Relaxed structures from a DFT study of tBuNH2 adsorbed on bare α-Al2O3(0001)

They can include metastable forms and reference structures, such as a clean host or a free molecule. Learned potentials proposed many of the starting structures, and made any amorphous part.

A slab (Al56C4H11NO84), relaxed in r2SCAN+rVV10 with the first 35 atoms held:
156
Lattice="12.5758 0 0 -6.2879 10.891 0 0 0 28" pbc="T T F"
Al 0.001 0 5
Al 8.085 1.556 5
Al 3.594 3.112 5
Al -0.897 4.668 5
Al 7.187 6.224 5
Al 2.696 7.78 5
Al -1.796 9.335 5
O 11.002 0.59 5.137
O 1.299 1.069 5.137
O 3.871 1.453 5.137
O 6.511 2.146 5.137
O 9.383 2.625 5.137
O -0.621 3.009 5.137
O 2.019 3.702 5.137
O 4.892 4.181 5.137
O 7.464 4.565 5.137
O -2.472 5.258 5.137
O 0.401 5.737 5.137
O 2.972 6.121 5.137
O 5.612 6.814 5.137
O -4.091 7.293 5.137
O -1.519 7.677 5.137
O 1.121 8.369 5.137
O 3.994 8.848 5.137
O 6.565 9.233 5.137
O -3.37 9.925 5.137
O -0.498 10.404 5.137
O 2.074 10.789 5.137
Al 5.391 1.038 6.002
Al 0.899 2.594 6.002
Al 8.984 4.149 6.002
Al 4.492 5.705 6.002
Al 0.001 7.261 6.002
Al -4.49 8.817 6.002
Al 3.594 10.373 6.002
Al 2.698 0.519 6.284
Al 10.78 2.075 6.284
Al 6.288 3.629 6.284
Al 1.798 5.186 6.284
Al -2.693 6.743 6.284
Al 5.391 8.298 6.284
Al 0.898 9.856 6.284
O 4.275 0.062 7.277
O 6.794 0.559 7.277
O 9.594 0.936 7.283
O -0.216 1.617 7.284
O 2.295 2.119 7.277
O 5.103 2.492 7.278
O 7.875 3.178 7.277
O 10.387 3.673 7.283
O 0.61 4.047 7.283
O 3.378 4.729 7.282
O 5.896 5.23 7.283
O 8.697 5.603 7.284
O -1.113 6.283 7.283
O 1.404 6.783 7.284
O 4.205 7.157 7.284
O 6.972 7.841 7.284
O -3.087 8.34 7.283
O -0.286 8.706 7.277
O 2.481 9.395 7.283
O 4.996 9.896 7.284
O -4.779 10.269 7.283
Al 0.001 0.001 8.18
Al 8.079 1.56 8.174
Al 3.594 3.105 8.175
Al -0.897 4.667 8.18
Al 7.189 6.224 8.18
Al 2.696 7.779 8.179
Al -1.789 9.339 8.173
Al 5.39 1.039 8.61
Al 0.9 2.593 8.579
Al 8.983 4.149 8.578
Al 4.493 5.701 8.578
Al 0.001 7.261 8.577
Al -4.486 8.819 8.579
Al 3.592 10.375 8.578
O -0.683 10.289 9.45
O 8.378 0.103 9.476
O 11.172 0.474 9.483
O 1.116 0.982 9.489
O 3.864 1.67 9.453
O 6.703 2.044 9.451
O 9.2 2.541 9.488
O -0.606 3.215 9.483
O 2.184 3.585 9.486
O 4.707 4.092 9.478
O 7.481 4.768 9.489
O -2.302 5.142 9.483
O 0.216 5.648 9.485
O 2.989 6.326 9.483
O 5.783 6.696 9.484
O 8.301 7.204 9.483
O -1.5 7.877 9.487
O 1.289 8.253 9.487
O 3.807 8.761 9.484
O 6.582 9.439 9.483
O -3.199 9.81 9.48
Al 2.723 0.524 10.483
Al 10.774 2.073 10.481
Al 6.28 3.606 10.48
Al 1.803 5.18 10.48
Al -2.691 6.748 10.48
Al 5.392 8.299 10.479
Al 0.883 9.874 10.471
Al 0.009 0.002 10.763
Al 8.06 1.551 10.756
Al 3.612 3.092 10.756
Al -0.897 4.666 10.763
Al 7.186 6.218 10.763
Al 2.692 7.785 10.762
Al -1.787 9.361 10.752
O 6.933 0.452 11.588
O 9.592 1.143 11.623
O -0.402 1.523 11.625
O 2.484 2.003 11.642
O 5.123 2.665 11.593
O 7.679 3.072 11.644
O -2.015 3.557 11.625
O 0.623 4.254 11.625
O 3.198 4.623 11.623
O 6.068 5.106 11.628
O 8.709 5.811 11.625
O -1.3 6.189 11.625
O 1.581 6.668 11.624
O 4.215 7.367 11.622
O 6.789 7.746 11.623
O -2.903 8.238 11.625
O -0.277 8.925 11.635
O 2.287 9.309 11.627
O 5.173 9.784 11.623
O -4.758 10.48 11.628
O -2.171 10.88 11.602
Al 0.902 2.592 11.701
Al 8.981 4.147 11.695
Al 4.491 5.703 11.704
Al 0.001 7.26 11.69
Al -4.485 8.817 11.716
Al 3.594 10.375 11.708
Al 5.394 1.035 12.081
H 0.854 10.077 13.708
H -1.604 9.559 13.823
N 5.415 1.273 14.035
H 6.09 2.028 14.169
H 4.508 1.684 14.259
C 0.809 10.511 14.708
H 7.85 0.412 14.77
C -1.643 9.982 14.827
C 5.708 0.166 15.015
H -2.646 10.387 14.99
H 1.065 9.744 15.441
H -1.48 9.18 15.55
C 5.652 0.746 16.425
H 4.665 1.165 16.641
H 6.399 1.534 16.555
H -0.433 10.858 17.161

A slab (Al56C4H11NO84), relaxed in r2SCAN+rVV10 with the first 35 atoms held:
156
Lattice="12.5758 0 0 -6.2879 10.891 0 0 0 28" pbc="T T F"
Al 0.001 0 5
Al 8.085 1.556 5
Al 3.594 3.112 5
Al -0.897 4.668 5
Al 7.187 6.224 5
Al 2.696 7.78 5
Al -1.796 9.335 5
O 11.002 0.59 5.137
O 1.299 1.069 5.137
O 3.871 1.453 5.137
O 6.511 2.146 5.137
O 9.383 2.625 5.137
O -0.621 3.009 5.137
O 2.019 3.702 5.137
O 4.892 4.181 5.137
O 7.464 4.565 5.137
O -2.472 5.258 5.137
O 0.401 5.737 5.137
O 2.972 6.121 5.137
O 5.612 6.814 5.137
O -4.091 7.293 5.137
O -1.519 7.677 5.137
O 1.121 8.369 5.137
O 3.994 8.848 5.137
O 6.565 9.233 5.137
O -3.37 9.925 5.137
O -0.498 10.404 5.137
O 2.074 10.789 5.137
Al 5.391 1.038 6.002
Al 0.899 2.594 6.002
Al 8.984 4.149 6.002
Al 4.492 5.705 6.002
Al 0.001 7.261 6.002
Al -4.49 8.817 6.002
Al 3.594 10.373 6.002
Al 2.696 0.519 6.283
Al 10.78 2.075 6.284
Al 6.288 3.633 6.284
Al 1.8 5.187 6.285
Al -2.695 6.743 6.284
Al 5.389 8.296 6.284
Al 0.899 9.853 6.283
O 4.277 0.06 7.282
O 6.794 0.559 7.284
O 9.594 0.934 7.284
O -0.215 1.618 7.284
O 2.302 2.117 7.282
O 5.104 2.483 7.277
O 7.871 3.172 7.283
O 10.386 3.673 7.284
O 0.609 4.046 7.283
O 3.376 4.729 7.278
O 5.896 5.227 7.277
O 8.695 5.602 7.283
O -1.115 6.285 7.285
O 1.396 6.786 7.277
O 4.205 7.159 7.278
O 6.977 7.846 7.277
O -3.087 8.341 7.282
O -0.289 8.714 7.283
O 2.479 9.396 7.283
O 4.997 9.898 7.282
O -4.778 10.271 7.284
Al 0.002 0 8.179
Al 8.085 1.556 8.18
Al 3.6 3.115 8.174
Al -0.898 4.669 8.181
Al 7.181 6.228 8.173
Al 2.695 7.773 8.175
Al -1.796 9.336 8.179
Al 5.39 1.038 8.578
Al 0.903 2.596 8.578
Al 8.98 4.152 8.577
Al 4.491 5.706 8.61
Al 0.002 7.261 8.579
Al -4.491 8.816 8.579
Al 3.594 10.369 8.577
O 8.379 0.102 9.484
O 11.171 0.473 9.484
O 1.114 0.982 9.483
O 3.888 1.654 9.484
O 6.68 2.03 9.485
O 9.197 2.539 9.486
O -0.603 3.216 9.484
O 2.189 3.586 9.48
O 4.708 4.068 9.452
O 7.478 4.769 9.481
O -2.304 5.141 9.485
O 0.217 5.65 9.489
O 2.966 6.338 9.454
O 5.804 6.71 9.453
O 8.303 7.206 9.483
O -1.505 7.882 9.483
O 1.286 8.253 9.487
O 3.809 8.76 9.479
O 6.581 9.437 9.485
O -3.2 9.809 9.483
O -0.682 10.315 9.484
Al 2.699 0.525 10.479
Al 10.781 2.075 10.48
Al 6.271 3.65 10.475
Al 1.826 5.191 10.482
Al -2.701 6.742 10.48
Al 5.383 8.275 10.479
Al 0.904 9.848 10.481
Al 8.08 1.562 10.763
Al 3.603 3.137 10.756
Al -0.889 4.67 10.764
Al 7.16 6.22 10.752
Al 2.714 7.76 10.757
Al -1.796 9.334 10.762
Al 6.287 10.885 10.762
O 6.969 0.445 11.625
O 9.603 1.144 11.623
O -0.399 1.522 11.621
O 2.485 2.013 11.622
O 5.114 2.7 11.628
O 7.676 3.086 11.63
O -2.013 3.561 11.623
O 0.632 4.257 11.629
O 3.22 4.658 11.599
O 6.036 5.124 11.605
O 8.691 5.812 11.625
O -1.301 6.192 11.625
O 1.586 6.67 11.643
O 4.227 7.335 11.596
O 6.784 7.744 11.632
O -2.914 8.225 11.625
O -0.276 8.922 11.625
O 2.3 9.291 11.623
O 5.169 9.775 11.627
O -4.766 10.48 11.624
O -2.199 10.857 11.625
Al 5.39 1.036 11.699
Al 0.903 2.593 11.702
Al 8.984 4.152 11.7
Al 0.004 7.26 11.698
Al -4.492 8.817 11.706
Al 3.593 10.372 11.7
Al 4.494 5.707 12.09
H 6.033 3.775 13.74
H 6.945 6.125 13.793
N 4.269 5.804 14.051
H 3.415 5.274 14.225
H 4.031 6.78 14.227
C 5.647 3.909 14.752
C 6.552 6.252 14.803
H 4.754 3.287 14.864
H 6.308 7.308 14.947
C 5.329 5.372 15.031
H 6.394 3.557 15.465
H 7.332 5.984 15.518
C 4.784 5.555 16.444
H 3.891 4.945 16.603
H 4.528 6.6 16.636
H 5.532 5.252 17.178

A slab (Al56C4H11NO84), relaxed in r2SCAN+rVV10 with the first 35 atoms held:
156
Lattice="12.5758 0 0 -6.2879 10.891 0 0 0 28" pbc="T T F"
Al 0.001 0 5
Al 8.085 1.556 5
Al 3.594 3.112 5
Al -0.897 4.668 5
Al 7.187 6.224 5
Al 2.696 7.78 5
Al -1.796 9.335 5
O 11.002 0.59 5.137
O 1.299 1.069 5.137
O 3.871 1.453 5.137
O 6.511 2.146 5.137
O 9.383 2.625 5.137
O -0.621 3.009 5.137
O 2.019 3.702 5.137
O 4.892 4.181 5.137
O 7.464 4.565 5.137
O -2.472 5.258 5.137
O 0.401 5.737 5.137
O 2.972 6.121 5.137
O 5.612 6.814 5.137
O -4.091 7.293 5.137
O -1.519 7.677 5.137
O 1.121 8.369 5.137
O 3.994 8.848 5.137
O 6.565 9.233 5.137
O -3.37 9.925 5.137
O -0.498 10.404 5.137
O 2.074 10.789 5.137
Al 5.391 1.038 6.002
Al 0.899 2.594 6.002
Al 8.984 4.149 6.002
Al 4.492 5.705 6.002
Al 0.001 7.261 6.002
Al -4.49 8.817 6.002
Al 3.594 10.373 6.002
Al 2.698 0.519 6.284
Al 10.78 2.075 6.284
Al 6.288 3.629 6.284
Al 1.797 5.186 6.284
Al -2.693 6.743 6.284
Al 5.391 8.298 6.284
Al 0.898 9.856 6.284
O 4.275 0.062 7.279
O 6.794 0.559 7.278
O 9.593 0.935 7.282
O -0.217 1.618 7.284
O 2.294 2.119 7.276
O 5.103 2.492 7.277
O 7.875 3.179 7.277
O 10.387 3.674 7.282
O 0.61 4.047 7.282
O 3.378 4.729 7.283
O 5.895 5.23 7.283
O 8.696 5.604 7.284
O -1.113 6.284 7.283
O 1.404 6.783 7.285
O 4.204 7.157 7.284
O 6.971 7.841 7.284
O -3.087 8.34 7.283
O -0.286 8.707 7.277
O 2.481 9.396 7.283
O 4.995 9.896 7.284
O -4.78 10.269 7.282
Al 0.001 0.001 8.179
Al 8.079 1.56 8.174
Al 3.593 3.104 8.173
Al -0.897 4.668 8.179
Al 7.188 6.223 8.18
Al 2.695 7.779 8.181
Al -1.79 9.339 8.175
Al 5.391 1.037 8.61
Al 0.9 2.593 8.579
Al 8.983 4.149 8.578
Al 4.492 5.701 8.577
Al 0 7.262 8.579
Al -4.487 8.819 8.577
Al 3.59 10.375 8.578
O 8.377 0.103 9.479
O 11.171 0.473 9.483
O 1.114 0.981 9.485
O 3.865 1.671 9.452
O 6.701 2.043 9.452
O 9.201 2.54 9.484
O -0.606 3.215 9.483
O 2.186 3.587 9.483
O 4.708 4.091 9.481
O 7.479 4.77 9.486
O -2.302 5.142 9.484
O 0.216 5.647 9.483
O 2.989 6.325 9.485
O 5.781 6.695 9.486
O 8.299 7.205 9.484
O -1.5 7.878 9.487
O 1.288 8.253 9.489
O 3.806 8.761 9.484
O 6.582 9.438 9.484
O -3.201 9.809 9.479
O -0.683 10.29 9.454
Al 2.72 0.524 10.479
Al 10.773 2.075 10.479
Al 6.281 3.605 10.476
Al 1.801 5.18 10.48
Al -2.691 6.75 10.481
Al 5.39 8.299 10.48
Al 0.881 9.876 10.482
Al 0.007 0.002 10.762
Al 8.059 1.552 10.756
Al 3.611 3.091 10.752
Al -0.897 4.669 10.762
Al 7.185 6.216 10.763
Al 2.689 7.786 10.764
Al -1.788 9.362 10.757
O 6.934 0.459 11.598
O 9.592 1.146 11.622
O -0.404 1.523 11.624
O 2.479 2.003 11.631
O 5.122 2.665 11.605
O 7.682 3.079 11.63
O -2.013 3.558 11.625
O 0.623 4.255 11.625
O 3.199 4.62 11.625
O 6.067 5.104 11.63
O 8.708 5.812 11.625
O -1.299 6.191 11.625
O 1.578 6.668 11.625
O 4.213 7.367 11.623
O 6.785 7.744 11.623
O -2.907 8.238 11.623
O -0.28 8.93 11.643
O 2.287 9.31 11.629
O 5.171 9.784 11.621
O -4.761 10.48 11.627
O -2.176 10.884 11.597
Al 0.899 2.592 11.705
Al 8.985 4.149 11.7
Al 4.49 5.704 11.699
Al 0 7.265 11.699
Al -4.489 8.817 11.7
Al 3.593 10.377 11.702
Al 5.388 1.038 12.09
H 6.261 3.35 13.749
H 3.774 2.931 13.78
N 5.424 0.797 14.051
H 4.715 0.084 14.227
H 6.321 0.345 14.228
C 3.856 2.523 14.788
C 6.331 2.953 14.763
H 3.075 1.768 14.917
H 7.323 2.509 14.89
C 5.237 1.927 15.03
H 3.674 3.324 15.506
H 6.238 3.777 15.472
C 5.346 1.365 16.444
H 4.578 0.61 16.628
H 6.326 0.911 16.613
H 5.216 2.163 17.177
